Relaxed structures: C2/m Ti8Se3(20-1) on Fm-3m Cu(100)

1 cell of Ti8Se3(20-1) on 9 of Cu(100), with [010] along [001]; the film is strained by +4.1% and −4.1% in the plane and +0.3% along its normal. The learned potential PET-MAD placed the film on the substrate, for up to three pairs of terminations. DFT then relaxed up to 6 Å on each side of the interface, with the rest of the substrate held and the rest of the film rigid, and the same atoms of each slab alone.

The interface (63 Cu, 12 Se and 32 Ti atoms), relaxed in r2SCAN+rVV10:
107
Lattice="2.5239 2.5239 0 -12.6197 10.0957 0 0 0 38.4" pbc="T T F"
Cu -2.524 2.523 7.418
Cu 0 2.523 7.418
Cu 2.524 2.523 7.418
Cu -5.048 5.047 7.418
Cu -2.524 5.047 7.418
Cu -7.572 7.571 7.418
Cu -5.048 7.571 7.418
Cu -10.096 10.095 7.418
Cu -7.572 10.095 7.418
Cu -1.263 1.261 9.136
Cu 1.261 1.261 9.136
Cu -3.787 3.785 9.136
Cu -1.263 3.784 9.136
Cu -6.311 6.308 9.136
Cu -3.787 6.308 9.136
Cu -8.834 8.832 9.136
Cu -6.311 8.832 9.136
Cu -8.834 11.356 9.136
Cu 0.001 0.001 10.914
Cu -2.523 2.525 10.914
Cu 0.001 2.525 10.914
Cu -5.047 5.049 10.914
Cu -2.523 5.049 10.914
Cu -7.571 7.573 10.914
Cu -5.047 7.573 10.914
Cu -10.095 10.097 10.914
Cu -7.571 10.097 10.914
Cu -1.262 1.262 12.668
Cu 1.262 1.262 12.668
Cu -3.786 3.786 12.668
Cu -1.262 3.786 12.668
Cu -6.31 6.31 12.668
Cu -3.786 6.31 12.668
Cu -8.834 8.834 12.668
Cu -6.31 8.834 12.668
Cu -8.834 11.358 12.668
Cu -5.024 5.024 14.433
Cu -7.546 7.547 14.406
Cu -5.023 7.547 14.405
Cu -10.113 10.114 14.419
Cu -7.563 10.087 14.402
Cu -0.034 0.034 14.456
Cu -2.538 2.537 14.489
Cu -0.029 2.553 14.479
Cu -2.52 5.044 14.482
Cu -8.804 8.805 16.106
Cu -6.25 8.774 16.139
Cu -8.841 11.367 16.138
Cu 1.24 1.285 16.223
Cu -6.27 6.269 16.178
Cu -3.811 6.334 16.223
Cu -1.281 1.281 16.298
Cu -3.83 3.829 16.296
Cu -1.29 3.813 16.313
Cu -10.043 10.046 17.825
Cu -7.515 10.04 17.803
Cu -7.509 7.51 17.863
Cu -2.597 2.595 18.046
Cu -10.02 12.546 18.047
Cu 0.048 2.476 18.108
Cu -5.149 5.148 18.079
Cu -2.704 5.227 18.139
Cu -5.056 7.58 18.112
Ti -8.734 8.734 19.679
Ti -1.45 3.97 19.851
Ti -1.155 1.151 20.075
Ti -6.525 6.525 20.125
Ti -10.991 10.985 20.123
Ti -4.37 4.373 20.464
Se -8.444 10.967 20.871
Ti -6.554 9.079 21.364
Se -2.643 2.639 21.632
Ti -4.526 7.052 21.93
Ti -0.094 2.611 22.256
Ti -9.882 12.401 22.399
Ti -9.504 9.504 22.745
Ti -2.339 4.857 22.86
Ti -7.124 7.127 23.362
Ti -4.988 4.987 23.718
Se -7.156 9.681 23.845
Se -1.132 1.124 24.131
Se -4.815 7.339 24.592
Ti -11.212 11.206 24.638
Se -3.362 3.352 24.853
Ti -0.837 3.348 25.446
Ti -8.586 11.102 25.41
Ti -3.169 5.69 26.083
Ti -6.359 8.909 26.141
Ti -6.095 6.094 26.409
Ti -0.655 0.654 26.649
Se -8.896 8.905 26.784
Ti -2.85 2.847 27.387
Ti -10.685 10.687 27.456
Se -4.648 4.648 27.947
Ti -0.273 2.795 28.281
Ti -7.484 7.496 28.442
Ti -4.639 7.167 28.699
Ti -7.911 10.441 28.703
Ti -2.425 4.949 29.187
Ti -0.135 0.139 29.503
Se -10.194 10.196 30.04
Ti -2.304 2.305 30.182
Se -6.101 8.639 30.391
Ti -6.126 6.135 30.814
Ti -8.539 8.553 30.781
Se 0.144 2.379 30.878
Se -3.626 6.158 31.105

The strained slab of C2/m Ti8Se3(20-1) alone (12 Se and 32 Ti atoms), relaxed in r2SCAN+rVV10:
44
Lattice="2.5239 2.5239 0 -12.6197 10.0957 0 0 0 25.6" pbc="T T F"
Ti -8.586 8.587 7.08
Ti -1.633 4.153 7.248
Ti -1.258 1.255 7.361
Ti -6.582 6.583 7.63
Ti -11.104 11.103 7.744
Se -8.448 10.973 8.034
Ti -4.418 4.416 8.334
Ti -6.585 9.111 8.759
Se -2.64 2.637 9.013
Ti -4.553 7.078 9.369
Ti -0.101 2.62 9.556
Ti -9.821 12.343 9.779
Ti -9.453 9.454 9.984
Ti -2.312 4.832 10.303
Ti -7.128 7.131 10.795
Ti -4.972 4.972 11.131
Se -7.169 9.696 11.223
Se -1.111 1.105 11.496
Se -4.815 7.34 12.004
Ti -11.193 11.19 12.009
Se -3.344 3.336 12.249
Ti -0.819 3.332 12.841
Ti -8.568 11.086 12.806
Ti -3.151 5.674 13.479
Ti -6.341 8.893 13.536
Ti -6.077 6.078 13.805
Ti -0.637 0.638 14.045
Se -8.878 8.889 14.179
Ti -2.832 2.831 14.783
Ti -10.667 10.671 14.852
Se -4.63 4.632 15.343
Ti -0.255 2.779 15.677
Ti -7.466 7.48 15.838
Ti -4.621 7.151 16.094
Ti -7.893 10.425 16.099
Ti -2.406 4.933 16.583
Ti -0.117 0.123 16.898
Se -10.176 10.18 17.436
Ti -2.286 2.289 17.578
Se -6.083 8.623 17.787
Ti -6.108 6.12 18.209
Ti -8.52 8.537 18.176
Se 0.162 2.363 18.274
Se -3.608 6.142 18.5

The interface (63 Cu, 12 Se and 32 Ti atoms), relaxed in r2SCAN+rVV10:
107
Lattice="2.5239 2.5239 0 -12.6197 10.0957 0 0 0 38.4" pbc="T T F"
Cu -2.524 2.523 7.294
Cu 0 2.523 7.294
Cu 2.524 2.523 7.294
Cu -5.048 5.047 7.294
Cu -2.524 5.047 7.294
Cu -7.572 7.571 7.294
Cu -5.048 7.571 7.294
Cu -10.096 10.095 7.294
Cu -7.572 10.095 7.294
Cu -1.263 1.261 9.012
Cu 1.261 1.261 9.012
Cu -3.787 3.785 9.012
Cu -1.263 3.784 9.012
Cu -6.311 6.308 9.012
Cu -3.787 6.308 9.012
Cu -8.834 8.832 9.012
Cu -6.311 8.832 9.012
Cu -8.834 11.356 9.012
Cu 0.001 0.001 10.79
Cu -2.523 2.525 10.79
Cu 0.001 2.525 10.79
Cu -5.047 5.049 10.79
Cu -2.523 5.049 10.79
Cu -7.571 7.573 10.79
Cu -5.047 7.573 10.79
Cu -10.095 10.097 10.79
Cu -7.571 10.097 10.79
Cu -1.262 1.262 12.544
Cu 1.262 1.262 12.544
Cu -3.786 3.786 12.544
Cu -1.262 3.786 12.544
Cu -6.31 6.31 12.544
Cu -3.786 6.31 12.544
Cu -8.834 8.834 12.544
Cu -6.31 8.834 12.544
Cu -8.834 11.358 12.544
Cu -0.018 0.017 14.327
Cu -2.547 2.547 14.328
Cu -0.024 2.547 14.34
Cu -5.026 5.026 14.326
Cu -2.545 5.069 14.332
Cu -7.539 7.539 14.279
Cu -4.997 7.522 14.302
Cu -10.112 10.112 14.318
Cu -7.57 10.095 14.299
Cu -8.814 8.815 16
Cu -6.239 8.764 15.974
Cu -1.304 1.303 16.1
Cu 1.24 1.283 16.109
Cu -1.329 3.852 16.1
Cu -6.22 6.222 16.095
Cu -8.834 11.358 16.082
Cu -3.833 3.832 16.155
Cu -3.777 6.301 16.218
Cu -7.501 7.504 17.596
Cu -0.04 0.038 17.802
Cu -2.576 2.574 17.848
Cu -9.998 9.999 17.826
Cu -7.444 9.97 17.762
Cu -0.139 2.659 17.933
Cu -2.557 5.082 18.031
Cu -5.059 7.584 17.982
Cu -5.089 5.088 18.135
Ti 1.193 1.327 19.57
Ti -8.348 8.347 19.807
Ti -8.598 11.121 19.75
Ti -3.726 3.731 19.89
Ti -1.647 1.652 20.164
Se -5.697 8.222 20.359
Ti -3.85 6.378 20.604
Se -10.048 12.568 21.324
Ti -1.808 4.336 21.55
Ti -10.026 10.021 21.893
Ti -7.179 9.701 21.95
Ti -6.82 6.822 22.26
Ti 0.352 2.169 22.505
Ti -4.447 4.45 22.792
Ti -2.305 2.306 23.313
Se -4.458 6.985 23.324
Se -8.517 11.034 23.723
Se -2.147 4.673 24.156
Ti -8.502 8.498 24.174
Se -0.674 0.669 24.439
Ti -5.884 8.403 24.977
Ti -10.755 10.745 25.013
Ti -0.468 2.991 25.651
Ti -3.658 6.21 25.708
Ti -3.384 3.384 25.98
Ti -8.076 10.602 26.223
Se -6.194 6.206 26.351
Ti -0.147 0.146 26.968
Ti -7.992 7.996 26.968
Se -1.945 1.946 27.533
Ti -10.206 10.208 27.897
Ti -4.778 4.79 27.977
Ti -1.95 4.478 28.271
Ti -5.157 7.692 28.285
Ti 0.278 2.248 28.797
Ti -7.526 10.059 29.072
Se -7.493 7.506 29.457
Ti -9.682 12.211 29.768
Se -3.456 5.991 29.878
Ti -3.47 3.478 30.386
Se -9.734 9.739 30.527
Ti -5.888 5.899 30.583
Se -0.967 3.498 30.682
Ti -6.046 8.586 31.232

The strained slab of C2/m Ti8Se3(20-1) alone (12 Se and 32 Ti atoms), relaxed in r2SCAN+rVV10:
44
Lattice="2.5239 2.5239 0 -12.6197 10.0957 0 0 0 25.6" pbc="T T F"
Ti 1.135 1.386 6.864
Ti -8.583 11.105 7.045
Ti -3.762 3.765 7.324
Ti -8.326 8.326 7.385
Se -5.664 8.19 7.683
Ti -1.693 1.691 7.938
Ti -3.827 6.355 8.36
Se -10.01 12.531 8.636
Ti -1.849 4.375 8.995
Ti -10.006 10.003 9.203
Ti -7.118 9.641 9.399
Ti -6.757 6.76 9.639
Ti 0.402 2.12 9.912
Ti -4.442 4.446 10.353
Ti -2.271 2.271 10.733
Se -4.457 6.985 10.834
Se -8.502 11.021 11.118
Se -2.111 4.637 11.622
Ti -8.485 8.483 11.598
Se -0.644 0.64 11.865
Ti -5.861 8.38 12.419
Ti -10.732 10.723 12.455
Ti -0.445 2.969 13.093
Ti -3.635 6.187 13.15
Ti -3.361 3.362 13.422
Ti -8.053 10.58 13.665
Se -6.171 6.184 13.793
Ti -0.124 0.124 14.41
Ti -7.969 7.973 14.409
Se -1.922 1.924 14.974
Ti -10.183 10.186 15.339
Ti -4.755 4.767 15.418
Ti -1.927 4.456 15.712
Ti -5.134 7.67 15.727
Ti 0.301 2.226 16.239
Ti -7.503 10.037 16.513
Se -7.471 7.483 16.899
Ti -9.659 12.188 17.209
Se -3.433 5.969 17.32
Ti -3.447 3.455 17.828
Ti -5.865 5.877 18.025
Se -9.711 9.717 17.969
Se -0.944 3.475 18.124
Ti -6.024 8.563 18.673

The interface (63 Cu, 12 Se and 32 Ti atoms), relaxed in r2SCAN+rVV10:
107
Lattice="2.5239 2.5239 0 -12.6197 10.0957 0 0 0 38.4" pbc="T T F"
Cu -2.524 2.523 7.309
Cu 0 2.523 7.309
Cu 2.524 2.523 7.309
Cu -5.048 5.047 7.309
Cu -2.524 5.047 7.309
Cu -7.572 7.571 7.309
Cu -5.048 7.571 7.309
Cu -10.096 10.095 7.309
Cu -7.572 10.095 7.309
Cu -1.263 1.261 9.027
Cu 1.261 1.261 9.027
Cu -3.787 3.785 9.027
Cu -1.263 3.784 9.027
Cu -6.311 6.308 9.027
Cu -3.787 6.308 9.027
Cu -8.834 8.832 9.027
Cu -6.311 8.832 9.027
Cu -8.834 11.356 9.027
Cu 0.001 0.001 10.804
Cu -2.523 2.525 10.804
Cu 0.001 2.525 10.804
Cu -5.047 5.049 10.804
Cu -2.523 5.049 10.804
Cu -7.571 7.573 10.804
Cu -5.047 7.573 10.804
Cu -10.095 10.097 10.804
Cu -7.571 10.097 10.804
Cu -1.262 1.262 12.558
Cu 1.262 1.262 12.558
Cu -3.786 3.786 12.558
Cu -1.262 3.786 12.558
Cu -6.31 6.31 12.558
Cu -3.786 6.31 12.558
Cu -8.834 8.834 12.558
Cu -6.31 8.834 12.558
Cu -8.834 11.358 12.558
Cu -0.012 0.012 14.322
Cu -2.551 2.551 14.312
Cu -0.032 2.555 14.323
Cu -5.042 5.042 14.334
Cu -2.532 5.056 14.324
Cu -7.555 7.556 14.329
Cu -5.035 7.558 14.343
Cu -10.079 10.08 14.319
Cu -7.547 10.072 14.333
Cu 1.251 1.273 16.019
Cu -1.341 1.34 16.073
Cu -3.78 3.78 16.125
Cu -1.335 3.858 16.136
Cu -6.279 6.28 16.124
Cu -3.738 6.263 16.124
Cu -8.804 8.805 16.117
Cu -6.284 8.81 16.127
Cu -8.811 11.335 16.055
Cu -0.025 0.024 17.693
Cu -0.017 2.539 17.75
Cu -4.977 4.979 17.83
Cu -10.089 10.089 17.802
Cu -2.647 2.647 17.945
Cu -4.979 7.505 17.856
Cu -7.552 7.553 17.854
Cu -7.565 10.091 17.889
Cu -2.799 5.325 18.833
Ti -9.005 11.528 19.71
Ti -1.049 1.047 19.787
Se -1.117 3.638 19.864
Se -5.241 7.762 20.174
Ti -5.171 5.169 20.468
Se -11.293 11.291 20.797
Se -7.484 10.006 20.93
Ti -2.551 5.073 21.545
Ti -7.434 7.432 21.514
Ti -0.303 2.825 22.225
Ti -9.738 9.737 22.224
Ti -0.043 0.04 22.588
Ti -4.674 7.196 22.655
Se -2.852 2.851 22.887
Ti -4.632 4.632 23.437
Ti -6.934 9.454 23.515
Se -8.706 11.228 24.129
Ti -6.878 6.873 24.217
Ti -1.431 1.43 24.482
Ti -1.823 4.348 24.84
Ti -11.251 11.249 24.785
Ti -4.154 6.683 25.467
Ti -9.028 9.03 25.504
Se -4.153 4.16 26.06
Se -0.159 2.679 26.28
Ti -6.387 8.891 26.293
Se -6.396 6.387 26.784
Ti -2.523 2.518 27.142
Se -10.415 10.404 27.075
Ti -0.367 0.359 27.52
Ti -2.683 5.206 27.974
Ti -8.094 10.608 28.274
Ti -7.77 7.758 28.493
Ti -4.872 7.389 28.69
Ti -0.451 2.966 28.915
Se -4.864 4.86 29.279
Ti -11.004 10.994 29.51
Ti -3.087 3.084 29.964
Se -9.147 9.135 30.294
Ti -6.491 9 30.492
Ti -0.902 0.894 30.592
Ti -6.227 6.214 30.933
Ti -3.341 5.862 31.008
Ti -9.048 11.557 31.202

The strained slab of C2/m Ti8Se3(20-1) alone (12 Se and 32 Ti atoms), relaxed in r2SCAN+rVV10:
44
Lattice="2.5239 2.5239 0 -12.6197 10.0957 0 0 0 25.6" pbc="T T F"
Se -1.4 3.919 7.083
Ti -1.412 1.406 7.258
Se -5.13 7.65 7.364
Ti -9.079 11.598 7.412
Se 1.094 1.425 7.524
Ti -5.197 5.193 8.134
Se -7.42 9.938 8.149
Ti -7.393 7.388 8.738
Ti -2.542 5.063 9.025
Ti -0.328 2.847 9.428
Ti -9.686 9.681 9.463
Ti -10.096 12.614 9.612
Ti -4.686 7.206 10.021
Se -2.831 2.828 10.269
Ti -4.621 4.619 10.794
Ti -6.927 9.444 10.759
Se -8.716 11.234 11.375
Ti -6.9 6.893 11.513
Ti -1.398 1.393 11.776
Ti -11.241 11.235 12.02
Ti -1.792 4.314 12.173
Ti -4.143 6.669 12.759
Ti -9.017 9.015 12.796
Se -4.141 4.146 13.351
Se -0.148 2.665 13.572
Ti -6.376 8.877 13.585
Se -6.385 6.373 14.076
Ti -2.511 2.504 14.434
Se -10.403 10.39 14.367
Ti -0.356 0.345 14.812
Ti -2.672 5.192 15.266
Ti -8.083 10.594 15.566
Ti -7.759 7.744 15.785
Ti -4.861 7.375 15.982
Ti -0.439 2.951 16.207
Se -4.853 4.846 16.571
Ti -10.993 10.98 16.802
Ti -3.076 3.07 17.256
Se -9.136 9.12 17.586
Ti -6.48 8.986 17.784
Ti -0.891 0.88 17.884
Ti -6.216 6.2 18.225
Ti -3.329 5.848 18.3
Ti -9.037 11.543 18.494
